Relaxed structures: TlSnCl3

One point defect at a time was put into TlSnCl3: Sn vacancy; Tl-on-Sn antisite; Tl vacancy. The perfect cell has 30 atoms. Its lattice was held, and the atoms relaxed.

TlSnCl3 (R-3), relaxed in r2SCAN+rVV10:
{"group": "R-3", "cell": {"a": 8.171, "c": 16.218}, "sites": [["Cl", "18f", 0.0056, 0.2523, 0.7425], ["Sn", "6c", 0, 0, 0.3558], ["Tl", "6c", 0, 0, 0.1099]]}

A neutral Sn vacancy in TlSnCl3 (R-3), 30-atom cell, relaxed in r2SCAN+rVV10:
29
Lattice="8.1714 0 0 -4.0857 7.0766 0 0 0 16.2183" pbc="T T T"
Sn 0 4.718 0.479
Tl 0 0 1.229
Cl 3.197 0.541 1.349
Cl 6.104 2.498 1.349
Cl 2.956 4.037 1.349
Tl 4.086 2.359 3.745
Cl 0.898 1.821 3.777
Cl -2.958 5.388 3.777
Cl 2.06 6.944 3.777
Sn 0 4.718 4.685
Sn 0 0 5.331
Cl -1.256 3.087 6.312
Cl 2.04 4.446 6.312
Cl -0.784 6.621 6.312
Tl 4.086 2.359 7.422
Tl 0 4.718 8.656
Cl 5.02 0.573 9.903
Cl 2.071 2.443 9.903
Cl 5.165 4.061 9.903
Sn 4.086 2.359 11.324
Cl 2.993 0.69 12.735
Cl 6.077 2.247 12.735
Cl 3.187 4.139 12.735
Tl 0 4.718 12.763
Tl 0 0 13.555
Cl 0.646 2.719 15.122
Cl -2.054 5.158 15.122
Cl 1.408 6.276 15.122
Sn 4.086 2.359 15.957

A neutral Sn vacancy in TlSnCl3 (R-3), 30-atom cell, relaxed in rVV10:
29
Lattice="8.0514 0 0 -4.0257 6.9727 0 0 0 16.9193" pbc="T T T"
Sn 0 4.648 0.513
Tl 0 0 1.215
Cl 3.156 0.483 1.408
Cl 6.055 2.491 1.408
Cl 2.866 3.998 1.408
Cl 0.843 1.906 3.862
Tl 4.026 2.324 3.873
Cl -2.796 5.289 3.862
Cl 1.953 6.75 3.862
Sn 0 4.648 4.959
Sn 0 0 5.497
Cl -1.176 2.867 6.666
Cl 2.131 4.521 6.666
Cl -0.955 6.557 6.666
Tl 4.026 2.324 7.801
Tl 0 4.648 9.029
Cl 5.013 0.514 10.354
Cl 1.964 2.375 10.354
Cl 5.1 4.084 10.354
Sn 4.026 2.324 11.777
Cl 2.934 0.647 13.251
Cl 6.024 2.217 13.251
Cl 3.119 4.108 13.251
Tl 0 4.648 13.384
Tl 0 0 14.144
Cl 0.736 2.608 15.792
Cl -2.135 5.031 15.792
Cl 1.399 6.306 15.792
Sn 4.026 2.324 16.608

A neutral Tl-on-Sn antisite in TlSnCl3 (R-3), 30-atom cell, spin-polarized, relaxed in r2SCAN+rVV10:
30
Lattice="8.1714 0 0 -4.0857 7.0766 0 0 0 16.2183" pbc="T T T"
Sn 0 4.718 0.552
Cl 3.127 0.58 1.31
Cl 6.106 2.419 1.31
Cl 3.024 4.078 1.31
Tl 0 0 1.467
Tl 4.086 2.359 3.7
Cl 0.953 1.789 3.896
Cl -3.013 5.357 3.896
Cl 2.06 7.008 3.896
Sn 0 4.718 4.813
Sn 0 0 5.479
Cl -1.137 3.011 6.411
Cl 2.047 4.587 6.411
Cl -0.91 6.556 6.411
Tl 4.086 2.359 7.257
Tl 0 4.718 8.802
Cl 5.193 0.534 9.562
Cl 1.952 2.313 9.562
Cl 5.113 4.23 9.562
Tl 0 0 10.525
Sn 4.086 2.359 11.18
Cl 2.734 0.602 12.538
Cl 6.283 2.067 12.538
Cl 3.24 4.407 12.538
Tl 0 4.718 12.788
Tl 0 0 14.147
Cl 0.781 2.814 15.168
Cl -2.039 4.993 15.168
Cl 1.258 6.346 15.168
Sn 4.086 2.359 15.907

A neutral Tl-on-Sn antisite in TlSnCl3 (R-3), 30-atom cell, spin-polarized, relaxed in rVV10:
30
Lattice="8.0514 0 0 -4.0257 6.9727 0 0 0 16.9193" pbc="T T T"
Sn 0 4.648 0.634
Tl 0 0 1.45
Cl 3.112 0.5 1.448
Cl 6.062 2.445 1.448
Cl 2.903 4.027 1.448
Cl 0.869 1.909 3.938
Tl 4.026 2.324 3.877
Cl -2.807 5.266 3.938
Cl 1.938 6.771 3.938
Sn 0 4.648 5.103
Sn 0 0 5.61
Cl -1.018 2.783 6.794
Cl 2.125 4.7 6.794
Cl -1.107 6.463 6.794
Tl 4.026 2.324 7.551
Tl 0 4.648 9.184
Cl 5.143 0.504 9.933
Cl 1.891 2.267 9.933
Cl 5.044 4.202 9.933
Tl 0 0 10.993
Sn 4.026 2.324 11.6
Cl 2.655 0.564 13.03
Cl 6.236 2.017 13.03
Cl 3.187 4.392 13.03
Tl 0 4.648 13.449
Tl 0 0 14.693
Cl 0.871 2.719 15.859
Cl -2.106 4.859 15.859
Cl 1.235 6.367 15.859
Sn 4.026 2.324 16.637

A neutral Tl vacancy in TlSnCl3 (R-3), 30-atom cell, spin-polarized, relaxed in r2SCAN+rVV10:
29
Lattice="8.1714 0 0 -4.0857 7.0766 0 0 0 16.2183" pbc="T T T"
Sn 0 4.718 0.262
Tl 0 0 1.069
Cl 3.297 0.438 1.433
Cl 6.143 2.636 1.433
Cl 2.817 4.002 1.433
Cl 0.9 1.805 3.632
Cl -2.973 5.395 3.632
Cl 2.073 6.954 3.632
Tl 4.086 2.359 3.979
Sn 0 4.718 4.484
Sn 0 0 5.186
Cl -1.365 3.143 6.056
Cl 2.046 4.324 6.056
Cl -0.682 6.687 6.056
Tl 4.086 2.359 7.719
Tl 0 4.718 8.446
Cl 4.746 0.361 9.989
Cl 2.025 2.786 9.989
Cl 5.486 3.93 9.989
Sn 0 0 11.06
Sn 4.086 2.359 11.593
Tl 0 4.718 12.372
Cl 2.066 0.169 12.528
Cl 6.993 1.705 12.528
Cl 3.199 5.204 12.528
Cl 0.718 2.782 15.203
Cl -2.035 5.063 15.203
Cl 1.317 6.308 15.203
Sn 4.086 2.359 16.121

A neutral Tl vacancy in TlSnCl3 (R-3), 30-atom cell, spin-polarized, relaxed in rVV10:
29
Lattice="8.0514 0 0 -4.0257 6.9727 0 0 0 16.9193" pbc="T T T"
Sn 0 4.648 0.154
Tl 0 0 1.023
Cl 3.246 0.329 1.447
Cl 6.143 2.647 1.447
Cl 2.688 3.997 1.447
Cl 0.866 1.863 3.711
Cl -2.845 5.291 3.711
Cl 1.979 6.791 3.711
Tl 4.026 2.324 4.13
Sn 0 4.648 4.747
Sn 0 0 5.348
Cl -1.388 2.94 6.366
Cl 2.173 4.3 6.366
Cl -0.785 6.705 6.366
Tl 4.026 2.324 8.148
Tl 0 4.648 8.767
Cl 4.82 0.235 10.464
Cl 1.82 2.681 10.464
Cl 5.438 4.056 10.464
Sn 0 0 11.72
Sn 4.026 2.324 12.092
Tl 0 4.648 12.891
Cl 2.113 0.294 13.255
Cl 6.741 1.683 13.255
Cl 3.224 4.996 13.255
Cl 0.857 2.692 15.733
Cl -2.123 4.885 15.733
Cl 1.266 6.369 15.733
Sn 4.026 2.324 16.754
